Relaxed point defects in CaAl2O4 (P21/m)

Each is one defect in a periodic cell, named by the atoms that it adds and removes. Nearby atoms may have rearranged, and its site needn't be the most stable one. Unless it was free, the lattice is the bulk crystal's, which may come from another functional.

Si in place of one Al atom (Al31Ca16O64Si, charge -1), loosely relaxed in r2SCAN:
112
Lattice="-4.1755 7.5232 -6.9067 -4.1755 -7.5232 -6.9067 -11.1192 0 0.0152" pbc="T T T"
Al -10.456 -0.932 -12.95
O -17.408 -0.916 -11.778
O -9.015 -0.897 -11.807
O -14.574 -0.915 -11.722
O -11.871 -0.919 -11.701
Ca -7.658 0.968 -11.074
Ca -13.223 -2.844 -10.882
Ca -7.667 -2.655 -10.808
Ca -13.22 0.926 -10.825
Ca -10.434 -0.957 -9.883
Ca -15.983 -0.946 -9.872
Ca -16 2.806 -9.818
Ca -10.415 2.806 -9.824
O -6.213 -2.864 -8.977
O -14.646 -2.798 -8.985
O -11.769 -2.804 -9.013
O -14.674 0.936 -8.967
O -11.754 0.933 -8.993
O -9.066 0.866 -8.952
O -6.249 0.864 -8.96
O -14.64 4.676 -8.998
O -11.763 4.683 -9.02
O -9.084 4.707 -8.988
O -6.209 4.709 -9.026
O -9.087 -2.875 -8.944
Si -7.657 -0.121 -8.798
Al -7.634 -2.907 -7.755
Al -13.187 -2.798 -7.801
Al -13.2 0.949 -7.763
Al -13.187 4.689 -7.799
Al -7.626 4.686 -7.761
Al -10.445 -6.567 -7.684
Al -4.89 -6.567 -7.717
Al -10.442 -2.821 -7.657
Al -4.895 -2.806 -7.666
Al -10.431 4.694 -7.663
Al -4.895 4.698 -7.682
Al -10.412 0.933 -7.602
Al -4.948 0.946 -7.587
O -13.2 6.592 -7.459
O -4.857 6.601 -7.482
O -13.201 -4.682 -7.415
O -10.43 -4.698 -7.393
O -7.65 -4.723 -7.369
O -4.871 -4.689 -7.421
O -10.415 -0.951 -7.394
O -13.206 -0.94 -7.386
O -4.885 -0.941 -7.391
O -13.204 2.824 -7.386
O -10.421 2.813 -7.412
O -4.87 2.821 -7.413
O -10.434 6.598 -7.426
O -7.652 6.596 -7.408
O -7.644 -0.96 -7.348
O -7.622 2.926 -7.335
O -14.59 -6.565 -6.441
O -11.832 -6.57 -6.425
O -9.047 -6.582 -6.384
O -6.257 -6.577 -6.429
O -14.598 -2.815 -6.381
O -11.828 -2.821 -6.401
O -9.032 -2.823 -6.361
O -6.275 -2.82 -6.386
O -14.574 0.945 -6.359
O -11.846 0.937 -6.385
O -14.589 4.722 -6.408
O -11.827 4.713 -6.424
O -9.067 4.734 -6.368
O -6.234 4.751 -6.401
Al -14.578 -4.664 -6.159
O -9.172 0.927 -6.233
O -6.118 0.932 -6.19
Al -8.971 2.76 -6.161
Al -14.578 6.576 -6.19
Al -9.032 -4.714 -6.097
Al -14.578 -0.936 -6.102
Al -9.041 -0.889 -6.065
Al -14.588 2.857 -6.089
Al -9.028 6.589 -6.126
Al -11.835 -4.697 -6.015
Al -6.276 -4.707 -6.001
Al -11.843 -0.942 -5.994
Al -11.831 2.83 -5.998
Al -6.316 2.768 -6.029
Al -11.831 6.593 -6.05
Al -6.257 -0.872 -5.943
O -13.253 -4.7 -4.801
O -10.398 -4.714 -4.791
O -7.691 -4.723 -4.768
O -4.825 -4.705 -4.824
O -10.413 -0.993 -4.776
O -7.699 -0.959 -4.76
O -4.797 -0.989 -4.767
O -13.255 -0.946 -4.772
O -13.247 2.85 -4.778
O -10.405 2.866 -4.795
O -4.815 2.893 -4.8
O -7.706 2.836 -4.742
Ca -3.503 0.981 -3.963
Ca -9.042 -2.825 -3.935
Ca -3.483 -2.823 -3.931
Ca -9.048 0.984 -3.94
Ca -11.83 2.847 -2.955
Ca -6.232 2.838 -2.97
Ca -11.817 -0.945 -2.947
Ca -6.254 -0.943 -2.933
O -10.471 0.974 -2.106
O -7.59 0.963 -2.114
O -4.904 0.953 -2.085
O -2.052 0.959 -2.127
Al -3.458 0.937 -0.891
Al -9.014 0.956 -0.911

Si in place of one Al atom (Al31Ca16O64Si, atomic moments summing to 0.7 μB), loosely relaxed in r2SCAN:
112
Lattice="-4.1755 7.5232 -6.9067 -4.1755 -7.5232 -6.9067 -11.1192 0 0.0152" pbc="T T T"
Al -16.018 -0.944 -12.911
Al -10.459 -0.939 -12.935
O -11.867 -0.956 -11.714
O -17.434 -0.938 -11.695
O -14.565 -0.948 -11.736
O -9.014 -0.945 -11.735
Ca -13.114 0.939 -10.925
Ca -7.722 0.939 -10.895
Ca -13.244 -2.799 -10.849
Ca -7.643 -2.79 -10.848
Ca -10.432 -0.943 -9.861
Ca -10.431 2.823 -9.861
Ca -15.96 -0.814 -9.808
Ca -15.961 2.694 -9.806
O -14.395 0.936 -9.174
O -6.405 0.939 -9.101
O -14.649 -2.806 -8.981
O -11.782 -2.811 -9.017
O -9.086 -2.811 -8.996
O -6.219 -2.806 -9.015
O -11.716 0.94 -9.032
O -9.123 0.939 -8.999
O -14.649 4.685 -8.981
O -11.781 4.691 -9.017
O -9.086 4.69 -8.996
O -6.219 4.686 -9.015
Al -13.156 0.939 -7.863
Al -13.196 -2.818 -7.79
Al -7.64 -2.817 -7.798
Al -7.689 0.94 -7.828
Al -13.196 4.697 -7.79
Al -7.641 4.696 -7.797
Al -10.456 -6.584 -7.684
Al -4.891 -6.584 -7.695
Al -10.455 -2.816 -7.676
Al -4.893 -2.831 -7.695
Al -10.449 0.94 -7.678
Al -10.455 4.695 -7.676
Al -4.893 4.71 -7.695
Si -4.927 0.941 -7.564
O -13.209 -4.699 -7.402
O -10.436 -4.698 -7.427
O -7.652 -4.699 -7.414
O -4.874 -4.703 -7.432
O -13.22 -0.933 -7.385
O -10.436 -0.941 -7.407
O -7.648 -0.936 -7.379
O -4.89 -0.945 -7.364
O -13.22 2.812 -7.386
O -10.436 2.819 -7.407
O -7.648 2.815 -7.379
O -4.891 2.825 -7.363
O -13.209 6.578 -7.401
O -10.436 6.577 -7.428
O -7.652 6.579 -7.414
O -4.874 6.582 -7.432
O -14.607 -6.584 -6.399
O -11.828 -6.584 -6.412
O -9.042 -6.584 -6.416
O -6.271 -6.584 -6.419
O -14.607 -2.826 -6.381
O -11.835 -2.816 -6.406
O -9.046 -2.819 -6.392
O -6.272 -2.833 -6.412
O -14.67 0.94 -6.409
O -11.838 0.939 -6.412
O -9.044 0.94 -6.382
O -6.233 0.94 -6.426
O -14.607 4.706 -6.381
O -11.835 4.695 -6.406
O -9.046 4.698 -6.392
O -6.272 4.712 -6.412
Al -14.583 -4.705 -6.127
Al -9.033 -4.697 -6.142
Al -14.581 -0.967 -6.101
Al -9.034 -0.942 -6.12
Al -14.581 2.847 -6.1
Al -9.034 2.821 -6.12
Al -14.583 6.584 -6.127
Al -9.033 6.576 -6.142
Al -11.843 -4.701 -6.004
Al -6.283 -4.705 -6.028
Al -6.296 -0.991 -5.991
Al -11.846 -0.935 -6.014
Al -11.846 2.814 -6.014
Al -6.296 2.871 -5.991
O -13.259 -4.708 -4.788
O -10.389 -4.698 -4.828
O -7.691 -4.688 -4.808
O -4.838 -4.7 -4.829
O -13.266 -0.93 -4.78
O -10.4 -0.941 -4.807
O -7.702 -0.941 -4.78
O -4.838 -0.948 -4.801
O -13.265 2.81 -4.78
O -10.399 2.82 -4.807
O -7.702 2.819 -4.779
O -4.838 2.829 -4.801
Ca -3.468 -2.855 -3.942
Ca -9.068 -2.846 -3.943
Ca -9.056 0.939 -3.939
Ca -3.494 0.94 -3.94
Ca -11.819 -0.949 -2.948
Ca -6.262 -0.947 -2.941
Ca -11.818 2.829 -2.948
Ca -6.261 2.827 -2.94
O -10.471 0.939 -2.089
O -7.608 0.94 -2.114
O -4.913 0.939 -2.099
O -2.047 0.939 -2.122
Al -9.02 0.94 -0.882
Al -3.465 0.94 -0.895

Si in place of one Al atom (Al63Ca32O128Si, charge +1), relaxed in r2SCAN:
224
Lattice="9.7352 -7.5232 6.8991 -9.7352 -7.5232 -6.8991 12.5033 0 -6.9295" pbc="T T T"
O 2.114 -8.46 -11.74
O 4.806 -8.454 -11.715
Ca 3.464 -6.582 -10.884
Ca 0.692 -8.466 -9.881
Ca 6.252 -8.497 -9.905
Ca 6.252 -4.669 -9.905
O 4.908 -10.328 -9.037
O 7.594 -10.329 -9.018
O -0.643 -6.583 -9.035
O 2.067 -6.583 -9.01
O 4.984 -6.583 -8.948
O 7.517 -6.583 -8.928
Al 3.486 -10.344 -7.813
Al 9.048 -10.343 -7.82
Al -2.065 -6.583 -7.804
Al 3.474 -6.583 -7.792
Al 9.06 -6.583 -7.798
Al 9.048 -2.823 -7.82
Al 6.234 -10.358 -7.714
Al 0.676 -10.344 -7.691
Al -4.884 -6.583 -7.688
Al 0.676 -6.583 -7.693
Si 6.233 -6.583 -7.686
Al 6.234 -2.807 -7.714
O 6.251 -8.393 -7.458
O 6.251 -4.773 -7.458
O 6.249 -12.224 -7.444
O 9.027 -12.219 -7.427
O -4.868 -8.463 -7.422
O -2.082 -8.462 -7.41
O 0.701 -8.46 -7.433
O 3.488 -8.451 -7.409
O 9.021 -8.452 -7.421
O 0.701 -4.706 -7.433
O 3.488 -4.715 -7.409
O 9.021 -4.714 -7.421
O 4.934 -6.583 -6.462
O 10.408 -14.106 -6.436
O 13.194 -14.106 -6.419
O -0.7 -10.341 -6.418
O 2.089 -10.339 -6.405
O 4.87 -10.331 -6.439
O 7.623 -10.331 -6.424
O 10.405 -10.34 -6.434
O 13.195 -10.344 -6.418
O -6.264 -6.583 -6.415
O -3.48 -6.583 -6.397
O -0.697 -6.583 -6.419
O 2.097 -6.583 -6.402
O 7.564 -6.583 -6.444
O 10.402 -6.583 -6.428
O 13.193 -6.583 -6.417
O 4.87 -2.835 -6.439
O 7.623 -2.835 -6.425
O 10.405 -2.826 -6.434
O 13.195 -2.821 -6.418
Al 7.653 -12.227 -6.155
Al 13.211 -12.225 -6.163
Al 13.214 -8.463 -6.158
Al 13.214 -4.703 -6.159
Al 13.211 -0.94 -6.163
Al -3.461 -8.463 -6.14
Al 2.093 -8.466 -6.139
Al 7.657 -8.479 -6.141
Al 2.093 -4.699 -6.139
Al 7.657 -4.687 -6.141
Al 4.842 -12.229 -6.036
Al 10.398 -12.226 -6.044
Al -6.28 -8.46 -6.024
Al -0.718 -8.461 -6.027
Al 4.838 -8.488 -6.022
Al 10.403 -8.466 -6.038
Al -0.718 -4.704 -6.027
Al 4.838 -4.678 -6.022
Al 10.403 -4.699 -6.038
Al 10.398 -0.94 -6.044
O 0.736 -12.222 -4.825
O 3.429 -12.214 -4.81
O 6.289 -12.218 -4.84
O 8.979 -12.215 -4.819
O 11.849 -12.228 -4.841
O 14.541 -12.234 -4.816
O -4.83 -8.455 -4.813
O -2.136 -8.456 -4.796
O 0.734 -8.46 -4.826
O 6.286 -8.464 -4.843
O 11.844 -8.464 -4.84
O 14.541 -8.464 -4.82
O 3.435 -8.448 -4.81
O 8.972 -8.445 -4.819
O -4.83 -4.71 -4.813
O -2.136 -4.708 -4.796
O 0.734 -4.705 -4.826
O 3.435 -4.716 -4.81
O 6.286 -4.701 -4.844
O 8.972 -4.72 -4.819
O 11.844 -4.701 -4.84
O 14.541 -4.701 -4.82
O 6.289 -0.947 -4.84
O 8.979 -0.95 -4.819
Ca 7.638 -14.106 -3.973
Ca 7.635 -10.351 -3.96
Ca -3.478 -10.349 -3.957
Ca 2.074 -10.344 -3.956
Ca 13.192 -10.339 -3.979
Ca -3.487 -6.582 -3.961
Ca 13.194 -6.582 -3.973
Ca 2.074 -2.821 -3.956
Ca 7.635 -2.814 -3.96
Ca 13.192 -2.826 -3.979
Ca 2.069 -6.582 -3.949
Ca 7.629 -6.583 -3.949
Ca -0.693 -12.226 -2.961
Ca 4.869 -12.229 -2.969
Ca 10.427 -12.224 -2.982
Ca -0.691 -8.467 -2.963
Ca 4.867 -8.466 -2.957
Ca 10.423 -8.462 -2.972
Ca 15.986 -8.454 -2.992
Ca -0.691 -4.7 -2.963
Ca 4.867 -4.701 -2.956
Ca 10.423 -4.704 -2.972
Ca 15.986 -4.712 -2.992
Ca 4.869 -0.937 -2.969
O 3.52 -14.106 -2.126
O 6.221 -14.106 -2.104
O 11.779 -10.35 -2.109
O 14.644 -10.362 -2.138
O 17.329 -10.361 -2.119
O -2.043 -10.339 -2.114
O 0.652 -10.345 -2.093
O 3.521 -10.347 -2.124
O 6.217 -10.346 -2.103
O 9.084 -10.348 -2.132
O -2.066 -6.583 -2.112
O 0.644 -6.583 -2.093
O 3.52 -6.583 -2.122
O 6.214 -6.583 -2.102
O 9.08 -6.583 -2.129
O 11.773 -6.583 -2.11
O 14.639 -6.583 -2.139
O 17.333 -6.583 -2.12
O -2.043 -2.828 -2.114
O 0.652 -2.821 -2.093
O 3.521 -2.82 -2.124
O 6.216 -2.82 -2.103
O 9.084 -2.819 -2.132
O 11.779 -2.816 -2.109
Al 2.103 -14.106 -0.898
Al 2.104 -10.343 -0.895
Al 7.667 -10.344 -0.901
Al 13.222 -10.345 -0.913
Al 2.102 -6.583 -0.893
Al 7.666 -6.583 -0.896
Al 13.223 -6.583 -0.912
Al 18.781 -6.583 -0.921
Al 2.104 -2.823 -0.895
Al 7.667 -2.822 -0.901
Al -0.714 -14.106 -0.778
Al -0.713 -10.344 -0.776
Al 4.849 -10.345 -0.784
Al 10.411 -10.345 -0.791
Al -0.712 -6.583 -0.775
Al 4.848 -6.583 -0.779
Al 10.411 -6.583 -0.789
Al 15.968 -6.583 -0.804
Al -0.713 -2.822 -0.776
Al 4.849 -2.821 -0.784
O -0.699 -12.224 -0.517
O 2.087 -12.225 -0.501
O 4.867 -12.226 -0.523
O 7.653 -12.227 -0.511
O -0.701 -8.461 -0.515
O 2.087 -8.464 -0.501
O 4.867 -8.465 -0.522
O 7.651 -8.465 -0.507
O 10.429 -8.466 -0.531
O 13.216 -8.47 -0.518
O 15.984 -8.465 -0.545
O 18.762 -8.47 -0.528
O -0.701 -4.705 -0.515
O 2.087 -4.702 -0.501
O 4.867 -4.701 -0.522
O 7.651 -4.701 -0.507
O 10.429 -4.7 -0.531
O 13.216 -4.696 -0.518
O -0.699 -0.942 -0.517
O 2.087 -0.941 -0.501
O 3.47 -10.347 0.489
O 6.255 -10.347 0.503
O 9.035 -10.348 0.481
O 11.824 -10.35 0.494
O 3.469 -6.583 0.49
O 6.256 -6.583 0.503
O 9.034 -6.583 0.483
O 11.82 -6.583 0.495
O 14.591 -6.583 0.469
O 17.371 -6.583 0.483
O 3.47 -2.818 0.49
O 6.255 -2.819 0.503
Al 17.388 -8.462 0.744
Al 6.274 -12.226 0.759
Al 6.273 -8.464 0.765
Al 11.834 -8.464 0.753
Al 6.273 -4.702 0.765
Al 11.834 -4.701 0.753
Al 3.456 -12.229 0.875
Al 3.455 -8.464 0.881
Al 9.019 -8.465 0.876
Al 14.577 -8.459 0.863
Al 3.455 -4.701 0.881
Al 9.019 -4.7 0.876
O 4.905 -8.465 2.082
O 7.602 -8.465 2.103
O 10.472 -8.466 2.074
O 13.164 -8.473 2.089
O 4.905 -4.7 2.082
O 7.602 -4.7 2.103
Ca 6.257 -10.339 2.942
Ca 6.256 -6.582 2.944
Ca 11.815 -6.582 2.935
Ca 9.043 -8.463 3.938
O 7.694 -6.583 4.784
O 10.389 -6.583 4.803
